Relaxed structures: P63/mmc MnSb(10-11) on P63/mmc Co(10-10)

2 cells of MnSb(10-11) on 6 of Co(10-10), with [2-1-1-3] along [1-210]; the film is strained by +4.4% and +1.4% in the plane and −3.2% along its normal. The learned potential PET-MAD placed the film on the substrate, for up to three pairs of terminations. DFT then relaxed up to 6 Å on each side of the interface, with the rest of the substrate held and the rest of the film rigid, and the same atoms of each slab alone.

The interface (72 Co, 16 Mn and 16 Sb atoms), relaxed in r2SCAN+rVV10:
104
Lattice="-7.3988 0 0 -2.4663 -8.0053 0 0 0 38.4" pbc="T T F"
Co -8.632 -5.003 7.676
Co -6.166 -5.003 7.676
Co -3.699 -5.003 7.676
Co -6.166 -1.001 7.676
Co -3.699 -1.001 7.676
Co -1.233 -1.001 7.676
Co -7.399 -7.005 8.388
Co -4.933 -7.005 8.388
Co -2.466 -7.005 8.388
Co -7.399 -3.002 8.388
Co -4.933 -3.002 8.388
Co -2.466 -3.002 8.388
Co -7.399 -5.003 9.812
Co -4.933 -5.003 9.812
Co -2.466 -5.003 9.812
Co -7.399 -1.001 9.812
Co -4.933 -1.001 9.812
Co -2.466 -1.001 9.812
Co -8.632 -7.005 10.524
Co -6.166 -7.005 10.524
Co -3.699 -7.005 10.524
Co -6.166 -3.002 10.524
Co -3.699 -3.002 10.524
Co -1.233 -3.002 10.524
Co -8.632 -5.003 11.948
Co -6.166 -5.003 11.948
Co -3.699 -5.003 11.948
Co -6.166 -1.001 11.948
Co -3.699 -1.001 11.948
Co -1.233 -1.001 11.948
Co -7.399 -7.005 12.66
Co -4.933 -7.005 12.66
Co -2.466 -7.005 12.66
Co -7.399 -3.002 12.66
Co -4.933 -3.002 12.66
Co -2.466 -3.002 12.66
Co -7.394 -5.001 14.064
Co -4.915 -4.982 14.074
Co -2.465 -4.984 14.086
Co -7.416 -0.972 14.068
Co -4.942 -0.988 14.09
Co -2.488 -0.993 14.074
Co -8.636 -7.006 14.783
Co -6.16 -7.035 14.818
Co -3.708 -6.978 14.808
Co -6.181 -2.994 14.779
Co -3.698 -3.006 14.792
Co -1.219 -3.014 14.79
Co -6.112 -4.997 16.144
Co -8.617 -4.994 16.199
Co -6.208 -0.983 16.207
Co -1.305 -0.966 16.155
Co -3.681 -4.984 16.282
Co -3.737 -1.005 16.278
Co -7.42 -7.048 16.926
Co -2.464 -6.972 16.934
Co -4.972 -3.029 16.865
Co -2.424 -2.98 16.902
Co -4.924 -7.012 17.016
Co -7.407 -2.961 16.997
Co -7.192 -5.028 18.183
Co -0.29 -0.925 18.254
Co -2.318 -4.938 18.385
Co -5.103 -0.996 18.389
Co -4.822 -5.027 18.463
Co -2.607 -0.966 18.474
Co -3.727 -2.995 18.867
Co -8.67 -6.949 19.046
Co -6.259 -7.062 19.104
Co -6.18 -3.008 19.138
Co -1.255 -3.013 19.148
Co -3.672 -6.921 19.275
Mn -7.819 -5.049 20.405
Mn -6.793 -0.974 20.392
Mn -3.098 -4.258 20.917
Sb -4.345 -1.729 21.034
Sb -5.378 -5.771 21.177
Mn -1.983 -0.37 21.212
Sb -9.429 -6.734 21.685
Sb -8.127 -2.803 21.751
Mn -6.872 -7.553 22.85
Mn -5.608 -3.541 22.883
Sb -3.2 -4.206 24.131
Sb -1.985 -0.224 24.152
Mn -9.413 -6.775 24.413
Mn -8.173 -2.776 24.442
Sb -6.938 -5.348 24.628
Sb -5.709 -1.334 24.628
Mn -4.491 -6.032 25.914
Mn -3.258 -2.029 25.914
Sb -9.41 -6.763 27.138
Sb -8.177 -2.761 27.138
Mn -6.941 -5.309 27.383
Mn -5.708 -1.306 27.383
Sb -5.705 -7.857 27.628
Sb -4.472 -3.854 27.628
Mn -1.992 -4.586 28.852
Mn -0.759 -0.583 28.852
Sb -6.911 -5.318 30.077
Sb -5.678 -1.315 30.077
Mn -5.675 -7.865 30.322
Mn -4.442 -3.863 30.322
Sb -3.206 -6.411 30.567
Sb -1.973 -2.408 30.567

The strained slab of P63/mmc MnSb(10-11) alone (16 Mn and 16 Sb atoms), relaxed in r2SCAN+rVV10:
32
Lattice="-7.3988 0 0 -2.4663 -8.0053 0 0 0 24" pbc="T T F"
Mn -7.647 -5.2 6.957
Mn -6.414 -1.197 6.957
Sb -5.223 -5.872 7.739
Sb -3.99 -1.869 7.739
Mn -2.967 -4.373 8.206
Mn -1.734 -0.37 8.206
Sb -9.202 -6.913 8.29
Sb -7.969 -2.91 8.29
Mn -6.652 -7.643 9.531
Mn -5.419 -3.641 9.531
Sb -3.008 -4.348 10.943
Sb -1.775 -0.345 10.943
Mn -9.162 -6.899 11.071
Mn -7.929 -2.897 11.071
Sb -6.695 -5.454 11.305
Sb -5.462 -1.451 11.305
Mn -4.258 -6.165 12.612
Mn -3.024 -2.162 12.612
Sb -9.177 -6.896 13.837
Sb -7.943 -2.894 13.837
Mn -6.708 -5.442 14.082
Mn -5.474 -1.439 14.082
Sb -5.472 -7.99 14.327
Sb -4.239 -3.987 14.327
Mn -1.759 -4.719 15.551
Mn -0.526 -0.716 15.551
Sb -6.678 -5.451 16.776
Sb -5.445 -1.448 16.776
Mn -5.442 -7.998 17.02
Mn -4.209 -3.996 17.02
Sb -2.973 -6.544 17.265
Sb -1.74 -2.541 17.265

The interface (72 Co, 16 Mn and 16 Sb atoms), relaxed in r2SCAN+rVV10:
104
Lattice="-7.3988 0 0 -2.4663 -8.0053 0 0 0 38.4" pbc="T T F"
Co -8.632 -5.003 7.419
Co -6.166 -5.003 7.419
Co -3.699 -5.003 7.419
Co -6.166 -1.001 7.419
Co -3.699 -1.001 7.419
Co -1.233 -1.001 7.419
Co -7.399 -7.005 8.131
Co -4.933 -7.005 8.131
Co -2.466 -7.005 8.131
Co -7.399 -3.002 8.131
Co -4.933 -3.002 8.131
Co -2.466 -3.002 8.131
Co -7.399 -5.003 9.555
Co -4.933 -5.003 9.555
Co -2.466 -5.003 9.555
Co -7.399 -1.001 9.555
Co -4.933 -1.001 9.555
Co -2.466 -1.001 9.555
Co -8.632 -7.005 10.267
Co -6.166 -7.005 10.267
Co -3.699 -7.005 10.267
Co -6.166 -3.002 10.267
Co -3.699 -3.002 10.267
Co -1.233 -3.002 10.267
Co -8.632 -5.003 11.691
Co -6.166 -5.003 11.691
Co -3.699 -5.003 11.691
Co -6.166 -1.001 11.691
Co -3.699 -1.001 11.691
Co -1.233 -1.001 11.691
Co -7.399 -7.005 12.403
Co -4.933 -7.005 12.403
Co -2.466 -7.005 12.403
Co -7.399 -3.002 12.403
Co -4.933 -3.002 12.403
Co -2.466 -3.002 12.403
Co -7.386 -5.009 13.826
Co -4.925 -5.013 13.82
Co -2.457 -5.008 13.826
Co -7.396 -1.013 13.829
Co -4.944 -0.997 13.818
Co -2.469 -1.005 13.822
Co -8.632 -6.999 14.541
Co -6.159 -6.99 14.537
Co -3.692 -7.012 14.538
Co -6.156 -3.005 14.543
Co -3.71 -2.99 14.525
Co -1.233 -3.005 14.515
Co -3.702 -5.012 15.941
Co -3.727 -0.995 15.934
Co -8.603 -5.023 15.971
Co -6.146 -5.009 15.99
Co -6.167 -1.004 15.985
Co -1.235 -1.024 15.965
Co -2.495 -2.999 16.586
Co -7.378 -7.015 16.675
Co -4.903 -7.004 16.674
Co -2.464 -7.015 16.689
Co -7.384 -3 16.65
Co -4.915 -2.993 16.723
Co -2.429 -4.98 18.011
Co -2.574 -1.021 18.003
Co -7.327 -5.001 18.141
Co -4.853 -5.007 18.118
Co -7.458 -0.996 18.127
Co -5.031 -0.989 18.144
Co -6.106 -7.033 18.734
Co -6.202 -3.058 18.739
Co -1.31 -3.029 18.66
Co -8.603 -6.915 18.781
Co -3.688 -7.056 18.854
Co -3.737 -2.935 18.969
Sb -2.994 -5.101 20.515
Sb -1.887 -1.15 20.481
Mn -7.82 -3.61 20.848
Mn -9.334 -7.86 20.871
Sb -7.069 -6.212 20.946
Sb -5.438 -2.158 20.983
Mn -4.546 -6.906 22.152
Mn -3.152 -2.934 22.313
Sb -9.501 -7.607 23.56
Sb -8.164 -3.596 23.57
Mn -7.016 -6.18 23.733
Mn -5.734 -2.166 23.736
Sb -4.534 -4.743 23.976
Sb -3.305 -0.704 23.995
Mn -2.085 -5.414 25.264
Mn -0.865 -1.411 25.282
Sb -7.034 -6.143 26.507
Sb -5.801 -2.141 26.507
Mn -4.565 -4.688 26.752
Mn -3.332 -0.686 26.752
Sb -3.329 -7.236 26.997
Sb -2.096 -3.234 26.997
Mn -8.248 -7.968 28.222
Mn -7.015 -3.966 28.222
Sb -4.535 -4.697 29.446
Sb -3.302 -0.695 29.446
Mn -3.299 -7.245 29.691
Mn -2.066 -3.243 29.691
Sb -8.229 -5.79 29.936
Sb -6.996 -1.788 29.936
Mn -5.749 -6.522 31.16
Mn -4.516 -2.52 31.16

The strained slab of P63/mmc MnSb(10-11) alone (16 Mn and 16 Sb atoms), relaxed in r2SCAN+rVV10:
32
Lattice="-7.3988 0 0 -2.4663 -8.0053 0 0 0 24" pbc="T T F"
Sb -2.666 -5.21 6.651
Sb -1.439 -1.204 6.655
Mn -8.974 -7.733 7.041
Mn -7.743 -3.722 7.039
Sb -6.694 -6.233 7.093
Sb -5.454 -2.235 7.09
Mn -4.174 -6.947 8.278
Mn -2.948 -2.951 8.275
Sb -9.131 -7.648 9.738
Sb -7.901 -3.647 9.736
Mn -6.685 -6.206 9.828
Mn -5.454 -2.201 9.828
Sb -4.238 -4.755 10.064
Sb -3.003 -0.754 10.061
Mn -1.784 -5.457 11.415
Mn -0.552 -1.455 11.414
Sb -6.714 -6.189 12.612
Sb -5.481 -2.186 12.612
Mn -4.245 -4.734 12.857
Mn -3.012 -0.731 12.857
Sb -3.009 -7.282 13.102
Sb -1.776 -3.279 13.102
Mn -6.695 -4.011 14.327
Mn -5.462 -0.008 14.327
Sb -4.215 -4.743 15.551
Sb -2.982 -0.74 15.551
Mn -2.979 -7.291 15.796
Mn -1.746 -3.288 15.796
Sb -7.909 -5.836 16.041
Sb -6.676 -1.833 16.041
Mn -5.429 -6.568 17.265
Mn -4.196 -2.565 17.265
